Relaxed structures: P63/mmc Ti(10-10) on C2/c GdNbO4(010)

4 cells of Ti(10-10) on 2 of GdNbO4(010), with [1-213] along [101]; the film is strained by +2.6% and −2.9% in the plane and −0.1% along its normal. The learned potential PET-MAD placed the film on the substrate, for up to three pairs of terminations. DFT then relaxed up to 6 Å on each side of the interface, with the rest of the substrate held and the rest of the film rigid, and the same atoms of each slab alone.

The interface (Gd16Nb16O64Ti40), relaxed in r2SCAN+rVV10:
136
Lattice="0.3977 5.3099 0 -10.19 0 0 0 0 46.08" pbc="T T F"
O -7.386 1.103 6.603
O -2.292 1.103 6.603
O -4.947 4.219 6.604
O 0.148 4.219 6.604
Nb -6.369 0.003 7.649
Nb -1.274 0.003 7.649
Gd -8.717 2.656 7.591
Gd -3.622 2.656 7.591
O -5.141 1.275 8.47
O -0.046 1.275 8.47
O -7.194 4.035 8.465
O -2.099 4.035 8.465
O -7.746 1.322 9.281
O -2.651 1.322 9.281
O -9.685 3.988 9.281
O -4.59 3.988 9.281
Nb -8.917 0.002 10.052
Nb -3.822 0.002 10.052
Gd -6.168 2.656 10.295
Gd -1.073 2.656 10.295
O -5.038 0.846 11.17
O 0.057 0.846 11.17
O -7.301 4.465 11.168
O -2.206 4.465 11.168
O -7.524 1.815 12.044
O -2.429 1.815 12.044
O -9.911 3.495 12.044
O -4.816 3.495 12.044
Gd -6.369 0 12.939
Gd -1.274 0 12.939
Nb -8.717 2.655 13.186
Nb -3.622 2.655 13.186
O -9.868 1.356 14.007
O -4.773 1.356 14.007
O -7.567 3.954 14.007
O -2.472 3.954 14.007
O -7.321 1.356 14.712
O -2.226 1.356 14.712
O -5.019 3.954 14.712
O 0.076 3.954 14.712
Nb -6.17 2.655 15.533
Nb -1.075 2.655 15.533
Gd -8.916 0 15.779
Gd -3.821 0 15.779
O -4.976 1.815 16.674
O 0.119 1.815 16.674
O -7.364 3.495 16.674
O -2.268 3.495 16.674
O -7.562 0.84 17.552
O -2.467 0.84 17.552
O -4.777 4.47 17.552
O 0.318 4.47 17.552
Gd -8.717 2.655 18.447
Gd -3.622 2.655 18.447
Nb -6.369 0 18.693
Nb -1.274 0 18.693
O -5.218 1.299 19.514
O -0.123 1.299 19.514
O -7.122 4.011 19.514
O -2.027 4.011 19.514
O -7.766 1.299 20.219
O -2.671 1.299 20.219
O -9.669 4.011 20.219
O -4.574 4.011 20.219
Nb -8.916 0 21.04
Nb -3.821 0 21.04
Gd -6.17 2.655 21.287
Gd -1.075 2.655 21.287
O -10.11 0.84 22.182
O -5.015 0.84 22.182
O -7.325 4.47 22.182
O -2.23 4.47 22.182
O -7.524 1.853 23.039
O -9.865 3.502 23.056
O -4.825 3.462 23.061
O -2.396 1.839 23.201
Gd -0.852 5.291 23.89
Gd -6.39 0.012 23.952
Nb -8.588 2.774 24.246
Nb -3.757 2.57 24.286
O -4.664 1.034 24.876
O -10.018 1.601 25.049
O -2.355 3.859 25.029
O -7.552 4.133 25.087
O -7.434 1.589 25.642
O -4.97 3.651 25.679
O 0.165 4.215 25.675
O -2.54 1.53 26.231
Nb -1.005 2.772 26.31
Gd -3.476 5.061 26.58
Gd -8.91 0.27 26.652
Nb -6.355 2.87 26.979
O -0.501 1.534 27.831
O -4.588 2.265 27.936
O -8.231 3.174 27.879
O -1.792 3.856 27.855
Ti -2.705 1.986 28.497
Ti -5.527 0.723 28.847
Ti 0.114 3.365 28.809
Ti -7.44 4.506 29.261
Ti -7.742 1.955 29.523
Ti -0.235 0.755 29.611
Ti -4.936 3.36 29.638
Ti -2.469 4.672 29.571
Ti -1.383 2.618 31.344
Ti -8.988 3.883 31.35
Ti -6.449 0.035 31.397
Ti -3.901 1.285 31.384
Ti -9.037 1.252 32.121
Ti -6.407 2.7 32.065
Ti -3.745 3.957 32.224
Ti -1.098 5.27 32.193
Ti -5.275 0.635 33.88
Ti -2.628 1.962 33.88
Ti 0.019 3.29 33.88
Ti -7.524 4.617 33.88
Ti -0.18 0.633 34.695
Ti -7.723 1.96 34.695
Ti -5.076 3.288 34.695
Ti -2.429 4.615 34.695
Ti -3.959 1.302 36.405
Ti -1.312 2.63 36.405
Ti -8.855 3.957 36.405
Ti -6.209 5.285 36.405
Ti -9.053 1.3 37.196
Ti -6.406 2.627 37.196
Ti -3.759 3.955 37.196
Ti -1.112 5.282 37.196
Ti -5.289 0.627 38.812
Ti -2.642 1.955 38.812
Ti 0.005 3.283 38.812
Ti -7.538 4.61 38.812
Ti -0.192 0.628 39.599
Ti -7.735 1.955 39.599
Ti -5.088 3.283 39.599
Ti -2.441 4.611 39.599

The strained slab of P63/mmc Ti(10-10) alone (Ti40), relaxed in r2SCAN+rVV10:
40
Lattice="0.3977 5.3099 0 -10.19 0 0 0 0 24" pbc="T T F"
Ti -5.259 0.649 6.609
Ti -2.612 1.977 6.609
Ti 0.035 3.304 6.609
Ti -7.508 4.632 6.609
Ti -0.165 0.65 7.415
Ti -7.708 1.977 7.416
Ti -5.061 3.305 7.415
Ti -2.414 4.632 7.416
Ti -3.936 1.314 9.066
Ti -1.289 2.642 9.066
Ti -8.832 3.969 9.066
Ti -6.185 5.297 9.066
Ti -9.031 1.314 9.877
Ti -6.384 2.641 9.877
Ti -3.738 3.969 9.877
Ti -1.091 5.296 9.877
Ti -5.257 0.651 11.589
Ti -2.61 1.978 11.589
Ti 0.036 3.306 11.589
Ti -7.507 4.633 11.589
Ti -0.162 0.648 12.404
Ti -7.705 1.976 12.404
Ti -5.058 3.303 12.404
Ti -2.411 4.631 12.404
Ti -3.942 1.318 14.114
Ti -1.295 2.646 14.114
Ti -8.838 3.973 14.114
Ti -6.191 5.301 14.114
Ti -9.035 1.315 14.905
Ti -6.388 2.643 14.905
Ti -3.742 3.97 14.905
Ti -1.095 5.298 14.905
Ti -5.271 0.643 16.521
Ti -2.624 1.971 16.521
Ti 0.023 3.298 16.521
Ti -7.52 4.626 16.521
Ti -0.174 0.644 17.308
Ti -7.717 1.971 17.308
Ti -5.07 3.299 17.308
Ti -2.423 4.626 17.308
